Relaxed structures: P6422 TaSi2(0001) on Pnma PtSi(101)

6 cells of TaSi2(0001) on 4 of PtSi(101), with [1-100] along [10-1]; the film is strained by +0.9% and −1.1% in the plane and +0.2% along its normal. The learned potential PET-MAD placed the film on the substrate, for up to three pairs of terminations. DFT then relaxed up to 6 Å on each side of the interface, with the rest of the substrate held and the rest of the film rigid, and the same atoms of each slab alone.

The interface (48 Pt, 120 Si and 36 Ta atoms), relaxed in r2SCAN+rVV10:
204
Lattice="0 8.1648 0 -14.4246 0 0 0 0 38.4" pbc="T T F"
Si -13.524 5.942 7.432
Si -9.918 5.942 7.432
Si -6.311 5.942 7.432
Si -2.705 5.942 7.432
Pt -11.726 4.354 7.528
Pt -8.12 4.354 7.528
Pt -4.514 4.354 7.528
Pt -0.908 4.354 7.528
Pt -13.525 0.203 7.564
Pt -9.918 0.203 7.564
Pt -6.312 0.203 7.564
Pt -2.706 0.203 7.564
Si -13.526 2.577 8.093
Si -9.919 2.577 8.093
Si -6.313 2.577 8.093
Si -2.707 2.577 8.093
Si -11.72 0.484 8.998
Si -8.114 0.484 8.998
Si -4.507 0.484 8.998
Si -0.901 0.484 8.998
Si -11.712 5.231 9.672
Si -8.106 5.231 9.672
Si -4.5 5.231 9.672
Si -0.893 5.231 9.672
Pt -11.727 2.79 9.927
Pt -8.121 2.79 9.927
Pt -4.515 2.79 9.927
Pt -0.909 2.79 9.927
Pt -13.514 6.804 9.955
Pt -9.908 6.804 9.955
Pt -6.302 6.804 9.955
Pt -2.696 6.804 9.955
Pt -11.715 0.395 11.45
Pt -8.108 0.395 11.45
Pt -4.502 0.395 11.45
Pt -0.896 0.395 11.45
Pt -13.529 4.449 11.51
Pt -9.922 4.449 11.51
Pt -6.316 4.449 11.51
Pt -2.71 4.449 11.51
Si -13.52 2.035 11.627
Si -9.914 2.035 11.627
Si -6.308 2.035 11.627
Si -2.702 2.035 11.627
Si -13.523 6.823 12.33
Si -9.917 6.823 12.33
Si -6.311 6.823 12.33
Si -2.705 6.823 12.33
Si -11.72 4.743 13.101
Si -8.114 4.743 13.101
Si -4.508 4.743 13.101
Si -0.901 4.743 13.101
Si -11.727 1.363 13.789
Si -8.08 1.366 13.795
Si -4.519 1.384 13.762
Si -0.867 1.381 13.759
Pt -9.892 3.018 13.926
Pt -2.677 3.055 13.906
Pt -4.52 7.141 13.934
Pt -0.895 7.146 13.929
Pt -13.509 2.98 14.021
Pt -6.285 2.998 14.021
Pt -11.744 7.121 13.954
Pt -8.118 7.124 13.953
Pt -2.715 0.712 15.386
Pt -9.95 0.65 15.474
Pt -11.735 4.678 15.507
Pt -8.059 4.707 15.516
Pt -4.485 4.741 15.49
Pt -0.849 4.729 15.514
Pt -6.313 0.647 15.612
Si -9.917 6.335 15.603
Si -2.669 6.398 15.598
Pt -13.554 0.641 15.673
Si -13.499 6.388 15.789
Si -6.295 6.389 15.757
Si -9.898 2.956 16.282
Si -2.678 2.997 16.268
Si -6.29 3.006 16.545
Si -13.542 3.013 16.57
Si -11.73 0.899 17.328
Si -4.456 0.972 17.312
Si -0.975 1.004 17.291
Si -8.093 0.883 17.371
Si -4.414 5.817 17.716
Pt -2.659 7.496 17.74
Si -11.601 5.67 17.826
Si -8.152 5.727 17.846
Si -0.937 5.816 17.759
Pt -9.942 7.362 17.8
Pt -11.525 3.245 18.023
Pt -8.27 3.261 18.004
Pt -4.294 3.336 17.978
Pt -1.138 3.315 18.083
Pt -6.303 7.357 18.063
Pt -13.415 7.298 18.166
Si -0.254 0.11 20.044
Ta -2.646 1.302 19.991
Si -9.815 2.538 20.029
Si -2.675 4.117 20.038
Ta -9.833 5.346 19.975
Si -2.738 6.665 19.985
Ta -12.201 1.241 20.112
Si -0.102 2.546 20.076
Si -5.152 2.605 20.091
Si -12.388 4.047 20.097
Si -7.28 3.971 20.101
Si -5.021 8.138 20.105
Si -9.741 8.157 20.064
Ta -7.43 1.253 20.155
Ta -5.072 5.377 20.2
Ta -0.237 5.352 20.201
Si -12.263 6.537 20.175
Si -7.469 6.693 20.166
Si -1.445 2.015 22.212
Si -11.018 4.59 22.228
Ta -1.422 7.364 22.214
Si -13.439 0.517 22.253
Si -8.613 0.517 22.293
Si -3.8 0.52 22.256
Si -11.048 2.03 22.263
Si -6.253 1.998 22.314
Ta -13.449 3.299 22.328
Ta -8.644 3.302 22.282
Ta -3.826 3.287 22.275
Si -6.213 4.59 22.339
Si -1.439 4.565 22.296
Si -13.466 6.108 22.317
Si -8.69 6.077 22.271
Si -3.846 6.102 22.301
Ta -11.038 7.422 22.258
Ta -6.228 7.389 22.343
Ta -0.223 1.265 24.449
Si -2.67 8.038 24.45
Ta -9.846 1.259 24.459
Ta -5.022 1.26 24.468
Si -12.176 2.639 24.476
Si -7.379 2.649 24.472
Si -2.563 2.639 24.463
Si -5.084 3.95 24.475
Si -9.906 3.957 24.463
Si -0.296 3.958 24.479
Ta -12.248 5.333 24.456
Ta -7.445 5.343 24.471
Ta -2.626 5.345 24.472
Si -9.795 6.728 24.465
Si -4.96 6.733 24.487
Si -0.184 6.74 24.466
Si -12.311 8.032 24.457
Si -7.508 8.031 24.486
Ta -12.246 1.258 26.667
Ta -7.438 1.258 26.667
Ta -2.63 1.258 26.667
Si -9.9 2.642 26.66
Si -5.092 2.642 26.66
Si -0.284 2.642 26.66
Si -12.19 3.961 26.657
Si -7.382 3.961 26.657
Si -2.574 3.961 26.657
Ta -9.842 5.34 26.667
Ta -5.034 5.34 26.667
Ta -0.226 5.34 26.667
Si -12.304 6.724 26.66
Si -7.496 6.724 26.66
Si -2.688 6.724 26.66
Si -9.786 8.043 26.657
Si -4.978 8.043 26.657
Si -0.17 8.043 26.657
Si -13.445 0.514 28.824
Si -8.637 0.514 28.824
Si -3.829 0.514 28.824
Si -11.043 2.001 28.824
Si -6.235 2.001 28.824
Si -1.427 2.001 28.824
Ta -13.447 3.298 28.828
Ta -8.639 3.298 28.828
Ta -3.831 3.298 28.828
Si -11.041 4.596 28.824
Si -6.233 4.596 28.824
Si -1.425 4.596 28.824
Si -13.447 6.084 28.824
Si -8.639 6.084 28.824
Si -3.831 6.084 28.824
Ta -11.043 7.38 28.828
Ta -6.235 7.38 28.828
Ta -1.427 7.38 28.828
Ta -9.834 1.262 30.919
Ta -5.026 1.262 30.919
Ta -0.218 1.262 30.919
Ta -12.239 5.344 30.919
Ta -7.43 5.344 30.919
Ta -2.622 5.344 30.919
Si -12.199 2.587 31.026
Si -7.391 2.587 31.026
Si -2.583 2.587 31.026
Si -9.878 4.032 31.031
Si -5.07 4.032 31.031
Si -0.262 4.032 31.031
Si -9.795 6.669 31.026
Si -4.987 6.669 31.026
Si -0.179 6.669 31.026
Si -12.282 8.115 31.031
Si -7.474 8.115 31.031
Si -2.666 8.115 31.031

The strained slab of P6422 TaSi2(0001) alone (72 Si and 36 Ta atoms), relaxed in r2SCAN+rVV10:
108
Lattice="0 8.1648 0 -14.4246 0 0 0 0 24" pbc="T T F"
Si -9.792 2.515 6.43
Si -4.983 2.515 6.43
Si -0.175 2.515 6.43
Si -12.298 3.997 6.429
Si -7.49 3.997 6.429
Si -2.681 3.997 6.429
Si -12.196 6.597 6.43
Si -7.387 6.597 6.43
Si -2.579 6.597 6.43
Si -9.894 8.079 6.429
Si -5.085 8.079 6.429
Si -0.277 8.079 6.429
Ta -12.246 1.215 6.611
Ta -7.438 1.215 6.611
Ta -2.63 1.215 6.611
Ta -9.842 5.297 6.611
Ta -5.034 5.297 6.611
Ta -0.226 5.297 6.611
Si -13.445 0.453 8.688
Si -8.637 0.453 8.688
Si -3.829 0.453 8.688
Si -11.049 1.978 8.688
Si -6.241 1.978 8.688
Si -1.433 1.978 8.688
Ta -13.449 3.257 8.725
Ta -8.641 3.257 8.725
Ta -3.833 3.257 8.725
Si -11.041 4.535 8.688
Si -6.233 4.535 8.688
Si -1.425 4.535 8.688
Si -13.453 6.06 8.688
Si -8.645 6.06 8.688
Si -3.837 6.06 8.688
Ta -11.045 7.339 8.725
Ta -6.237 7.339 8.725
Ta -1.428 7.339 8.725
Ta -9.843 1.215 10.892
Ta -5.035 1.215 10.892
Ta -0.227 1.215 10.892
Si -12.186 2.595 10.895
Si -7.377 2.595 10.895
Si -2.569 2.595 10.895
Si -9.905 3.917 10.895
Si -5.097 3.917 10.895
Si -0.289 3.917 10.895
Ta -12.247 5.298 10.892
Ta -7.439 5.298 10.892
Ta -2.631 5.298 10.892
Si -9.781 6.678 10.895
Si -4.973 6.678 10.895
Si -0.165 6.678 10.895
Si -12.309 7.999 10.895
Si -7.501 7.999 10.895
Si -2.693 7.999 10.895
Ta -12.247 1.214 13.099
Ta -7.439 1.214 13.099
Ta -2.631 1.214 13.099
Si -9.902 2.598 13.092
Si -5.093 2.598 13.092
Si -0.285 2.598 13.092
Si -12.191 3.917 13.089
Si -7.383 3.917 13.089
Si -2.575 3.917 13.089
Ta -9.843 5.296 13.099
Ta -5.035 5.296 13.099
Ta -0.227 5.296 13.099
Si -12.306 6.68 13.092
Si -7.497 6.68 13.092
Si -2.689 6.68 13.092
Si -9.787 7.999 13.089
Si -4.979 7.999 13.089
Si -0.171 7.999 13.089
Si -13.446 0.47 15.256
Si -8.638 0.47 15.256
Si -3.83 0.47 15.256
Si -11.044 1.957 15.256
Si -6.236 1.957 15.256
Si -1.428 1.957 15.256
Ta -13.448 3.254 15.259
Ta -8.64 3.254 15.259
Ta -3.832 3.254 15.259
Si -11.042 4.552 15.256
Si -6.234 4.552 15.256
Si -1.426 4.552 15.256
Si -13.448 6.04 15.256
Si -8.64 6.04 15.256
Si -3.832 6.04 15.256
Ta -11.044 7.337 15.259
Ta -6.236 7.337 15.259
Ta -1.428 7.337 15.259
Ta -9.836 1.218 17.351
Ta -5.027 1.218 17.351
Ta -0.219 1.218 17.351
Ta -12.24 5.3 17.351
Ta -7.431 5.3 17.351
Ta -2.623 5.3 17.351
Si -12.201 2.543 17.458
Si -7.392 2.543 17.458
Si -2.584 2.543 17.458
Si -9.879 3.989 17.463
Si -5.071 3.989 17.463
Si -0.263 3.989 17.463
Si -9.796 6.625 17.458
Si -4.988 6.625 17.458
Si -0.18 6.625 17.458
Si -12.283 8.071 17.463
Si -7.475 8.071 17.463
Si -2.667 8.071 17.463
